Relaxed crystal structures

U2Cr2C3 (C2/m), relaxed in r2SCAN:
{"group": "C2/m", "cell": {"a": 11.748, "b": 3.055, "c": 5.293, "beta": 117.16}, "sites": [["U", "4i", 0.4086, 0, 0.2296], ["Cr", "4i", 0.1631, 0, 0.3251], ["C", "2a", 0, 0, 0], ["C", "4i", 0.2502, 0, 0.7485]]}

U5BC2 (R-3m), relaxed in r2SCAN:
{"group": "R-3m", "cell": {"a": 3.446, "c": 71.545}, "sites": [["B", "6c", 0, 0, 0.3349], ["U", "6c", 0, 0, 0.0267], ["U", "6c", 0, 0, 0.7159], ["U", "6c", 0, 0, 0.091], ["U", "6c", 0, 0, 0.7803], ["U", "6c", 0, 0, 0.1554], ["C", "6c", 0, 0, 0.4035], ["C", "6c", 0, 0, 0.4678]]}

U2Si (P-3m1), relaxed in r2SCAN:
{"group": "P-3m1", "cell": {"a": 3.687, "c": 5.228}, "sites": [["U", "2d", "1/3", "2/3", 0.3552], ["Si", "1a", 0, 0, 0]]}

U4ZrC3 (R-3m), relaxed in r2SCAN:
{"group": "R-3m", "cell": {"a": 3.426, "c": 35.904}, "sites": [["Zr", "3a", 0, 0, 0], ["U", "6c", 0, 0, 0.7455], ["U", "6c", 0, 0, 0.1249], ["C", "6c", 0, 0, 0.372], ["C", "3b", 0, 0, 0.5]]}

U4ZrC3 (R-3m), relaxed in PBE:
{"group": "R-3m", "cell": {"a": 3.428, "c": 36.004}, "sites": [["Zr", "3a", 0, 0, 0], ["U", "6c", 0, 0, 0.745], ["U", "6c", 0, 0, 0.1253], ["C", "6c", 0, 0, 0.372], ["C", "3b", 0, 0, 0.5]]}

U4Be2C3 (R-3m), relaxed in r2SCAN:
{"group": "R-3m", "cell": {"a": 3.405, "c": 35.256}, "sites": [["Be", "6c", 0, 0, 0.3166], ["U", "6c", 0, 0, 0.0777], ["U", "6c", 0, 0, 0.7906], ["C", "6c", 0, 0, 0.3682], ["C", "3b", 0, 0, 0.5]]}

U5AlC3 (R-3m), relaxed in r2SCAN:
{"group": "R-3m", "cell": {"a": 3.484, "c": 77.895}, "sites": [["Al", "6c", 0, 0, 0.3224], ["U", "6c", 0, 0, 0.0401], ["U", "6c", 0, 0, 0.7261], ["U", "6c", 0, 0, 0.0975], ["U", "6c", 0, 0, 0.785], ["U", "6c", 0, 0, 0.1564], ["C", "6c", 0, 0, 0.3498], ["C", "6c", 0, 0, 0.4123], ["C", "6c", 0, 0, 0.4706]]}

U2AlC2 (R-3m), relaxed in r2SCAN:
{"group": "R-3m", "cell": {"a": 3.437, "c": 42.253}, "sites": [["Al", "6c", 0, 0, 0.6462], ["U", "6c", 0, 0, 0.0758], ["U", "6c", 0, 0, 0.8134], ["C", "6c", 0, 0, 0.6975], ["C", "6c", 0, 0, 0.446]]}

UMoC (R-3m), relaxed in r2SCAN:
{"group": "R-3m", "cell": {"a": 3.594, "c": 23.322}, "sites": [["Mo", "6c", 0, 0, 0.2963], ["U", "6c", 0, 0, 0.1357], ["C", "6c", 0, 0, 0.3923]]}
